Relaxed structures: P63/mmc NbSe2(0001) on Pm-3m BaSnO3(100)

5 cells of NbSe2(0001) on 3 of BaSnO3(100), with [1-100] along [011]; the film is strained by +0.9% and −2.9% in the plane and +0.9% along its normal. The learned potential PET-MAD placed the film on the substrate, for up to three pairs of terminations. DFT then relaxed up to 6 Å on each side of the interface, with the rest of the substrate held and the rest of the film rigid, and the same atoms of each slab alone.

The interface (15 Ba, 10 Nb, 45 O, 20 Se and 15 Sn atoms), relaxed in r2SCAN+rVV10:
105
Lattice="4.1233 4.1233 0 -8.2465 4.1233 0 0 0 44.8" pbc="T T F"
O -2.065 2.06 6.924
O 2.059 2.06 6.924
O -2.065 6.183 6.924
Ba -8.245 4.122 7.048
Ba -4.122 4.122 7.048
Ba 0.001 4.122 7.048
Sn -2.063 2.059 8.963
O 0 2.06 8.984
Sn 2.06 2.059 8.963
O -6.184 4.122 8.984
O -2.061 4.122 8.984
O 2.062 4.122 8.984
O -4.123 6.183 8.984
Sn -2.063 6.183 8.963
O 0 6.183 8.984
O -2.063 2.062 11.034
O 2.061 2.062 11.034
O -2.063 6.185 11.034
Ba -4.126 4.12 11.062
Ba -0.002 4.12 11.062
Ba 4.121 4.12 11.062
O -4.123 2.062 13.097
Sn -2.062 2.062 13.097
O 0 2.062 13.097
Sn 2.062 2.062 13.097
O -6.185 4.123 13.097
O -2.062 4.123 13.097
O 2.062 4.123 13.097
O -4.123 6.185 13.097
Sn -2.062 6.185 13.097
Ba 0 0 15.158
O -2.062 2.062 15.158
O 2.062 2.062 15.158
Ba -4.123 4.123 15.158
Ba 0 4.123 15.158
O -2.062 6.185 15.158
O -4.123 2.062 17.22
Sn -2.062 2.062 17.22
O 0 2.062 17.22
Sn 2.062 2.062 17.22
O -6.185 4.123 17.22
O -2.062 4.123 17.22
O 2.062 4.123 17.22
O -4.123 6.185 17.22
Sn -2.062 6.185 17.22
Ba 0 0 19.282
O -2.062 2.062 19.282
O 2.062 2.062 19.282
Ba -4.123 4.123 19.282
Ba 0 4.123 19.282
O -2.062 6.185 19.282
O -4.124 2.063 21.33
Sn -2.064 2.064 21.335
O -0.001 2.062 21.345
Sn 2.063 2.063 21.339
O -6.184 4.122 21.345
O -2.061 4.123 21.33
O 2.061 4.126 21.339
O -4.121 6.184 21.338
Sn -2.06 6.183 21.334
Ba 0 0.001 23.429
O -2.085 2.08 23.395
O 2.072 2.071 23.394
Ba -4.126 4.127 23.433
Ba 0.003 4.122 23.433
O -2.046 6.163 23.395
Sn -2.055 2.057 25.418
O 0.001 2.062 25.381
Sn 2.062 2.064 25.428
O -6.186 4.125 25.384
O 2.05 4.127 25.405
O -4.12 6.174 25.409
Sn -2.067 6.193 25.417
O -4.125 2.074 25.465
O -2.051 4.123 25.467
Se -1.249 1.321 28.262
Se 2.084 2.119 28.304
Se -3.691 3.788 28.284
Se -0.368 4.593 28.29
Se -2.834 7.035 28.267
Nb 3.526 3.555 29.915
Nb -3.143 1.918 29.972
Nb 0.129 2.659 29.959
Nb -5.617 4.293 29.959
Nb -2.241 5.124 29.972
Se -1.221 1.28 31.632
Se 2.1 2.141 31.571
Se -0.371 4.589 31.648
Se -2.875 7.062 31.628
Se -3.696 3.785 31.655
Se 0.572 0.717 34.656
Se -1.902 3.191 34.656
Se 1.397 4.016 34.656
Se -4.376 5.665 34.656
Se -1.077 6.489 34.656
Nb -3.289 1.805 36.317
Nb 0.01 2.63 36.317
Nb 3.308 3.455 36.317
Nb -5.763 4.279 36.317
Nb -2.464 5.104 36.317
Se 0.57 0.719 37.999
Se -1.904 3.193 37.999
Se 1.395 4.017 37.999
Se -4.378 5.667 37.999
Se -1.079 6.491 37.999

The strained slab of P63/mmc NbSe2(0001) alone (10 Nb and 20 Se atoms), relaxed in r2SCAN+rVV10:
30
Lattice="4.1233 4.1233 0 -8.2465 4.1233 0 0 0 23.04" pbc="T T F"
Se -1.206 1.309 6.672
Se 2.094 2.136 6.677
Se -3.68 3.784 6.674
Se -0.378 4.609 6.678
Se -2.853 7.081 6.675
Nb -3.106 1.882 8.361
Nb 0.184 2.694 8.361
Nb 3.494 3.527 8.361
Nb -5.587 4.35 8.361
Nb -2.284 5.168 8.361
Se -1.205 1.309 10.029
Se 2.095 2.137 10.024
Se -3.679 3.785 10.027
Se -0.377 4.61 10.024
Se -2.852 7.082 10.027
Se 0.695 0.732 12.988
Se -1.779 3.205 12.988
Se 1.519 4.03 12.988
Se -4.253 5.679 12.988
Se -0.955 6.504 12.988
Nb -3.167 1.82 14.649
Nb 0.132 2.645 14.649
Nb 3.431 3.469 14.649
Nb -5.641 4.294 14.649
Nb -2.342 5.119 14.649
Se 0.693 0.733 16.331
Se -1.781 3.207 16.331
Se 1.518 4.032 16.331
Se -4.255 5.681 16.331
Se -0.957 6.506 16.331

The interface (15 Ba, 10 Nb, 45 O, 20 Se and 15 Sn atoms), relaxed in r2SCAN+rVV10:
105
Lattice="4.1233 4.1233 0 -8.2465 4.1233 0 0 0 44.8" pbc="T T F"
Sn -2.063 2.06 6.841
O -0.001 2.059 6.822
Sn 2.06 2.06 6.841
O -6.182 4.122 6.822
O -2.059 4.122 6.822
O 2.064 4.122 6.822
O -4.124 6.182 6.822
Sn -2.063 6.184 6.841
O -0.001 6.182 6.822
Ba -4.125 4.12 8.813
Ba -0.002 4.12 8.813
Ba -4.125 8.243 8.813
O -2.062 2.061 8.867
O 2.062 2.061 8.867
O -2.062 6.184 8.867
O -4.123 2.061 10.923
Sn -2.061 2.06 10.929
O 0.001 2.061 10.923
O -6.183 4.122 10.924
O -2.059 4.122 10.924
O 2.064 4.122 10.924
Sn -6.184 6.183 10.929
O -4.122 6.184 10.923
Sn -2.061 6.183 10.929
Ba 0 0 12.984
O -2.062 2.062 12.984
O 2.062 2.062 12.984
Ba -4.123 4.123 12.984
Ba 0 4.123 12.984
O -2.062 6.185 12.984
O -4.123 2.062 15.045
Sn -2.062 2.062 15.045
O 0 2.062 15.045
Sn 2.062 2.062 15.045
O -6.185 4.123 15.045
O -2.062 4.123 15.045
O 2.062 4.123 15.045
O -4.123 6.185 15.045
Sn -2.062 6.185 15.045
Ba 0 0 17.107
O -2.062 2.062 17.107
O 2.062 2.062 17.107
Ba -4.123 4.123 17.107
Ba 0 4.123 17.107
O -2.062 6.185 17.107
O -4.123 2.062 19.169
Sn -2.062 2.062 19.169
O 0 2.062 19.169
Sn 2.062 2.062 19.169
O -6.185 4.123 19.169
O -2.062 4.123 19.169
O 2.062 4.123 19.169
O -4.123 6.185 19.169
Sn -2.062 6.185 19.169
Ba 0 0.001 21.222
O -2.059 2.065 21.222
O 2.063 2.064 21.222
Ba -4.123 4.124 21.221
Ba 0 4.124 21.221
O -2.065 6.183 21.222
O -4.123 2.063 23.254
Sn -2.06 2.065 23.297
O 0 2.065 23.265
Sn 2.063 2.065 23.297
O -6.184 4.126 23.256
O -2.063 4.125 23.274
O 2.063 4.125 23.262
O -4.122 6.187 23.273
Sn -2.063 6.185 23.297
Ba 0.008 0.016 25.268
O -2.07 2.053 25.32
O 2.057 2.057 25.32
Ba -4.142 4.109 25.266
Ba 0.013 4.139 25.267
O -2.038 6.208 25.319
Se -0.624 2.683 28.38
Se 2.671 3.512 28.381
Se -6.379 4.337 28.374
Se -3.079 5.18 28.384
Se 0.202 6.003 28.373
Nb -0.044 0.785 30.061
Nb -2.526 3.262 30.061
Nb 0.774 4.088 30.06
Nb -4.995 5.731 30.062
Nb -1.698 6.557 30.069
Se -0.617 2.693 31.723
Se 2.68 3.521 31.723
Se -6.39 4.346 31.728
Se -3.092 5.168 31.73
Se 0.21 5.993 31.728
Se -2.014 1.31 34.717
Se 1.285 2.134 34.717
Se -4.487 3.784 34.717
Se -1.189 4.608 34.717
Se -3.663 7.082 34.717
Nb -0.102 0.749 36.378
Nb -2.576 3.223 36.378
Nb 0.722 4.047 36.378
Nb -5.05 5.697 36.378
Nb -1.751 6.521 36.378
Se -2.015 1.311 38.06
Se 1.283 2.136 38.06
Se -4.489 3.785 38.06
Se -1.191 4.61 38.06
Se -3.665 7.084 38.06
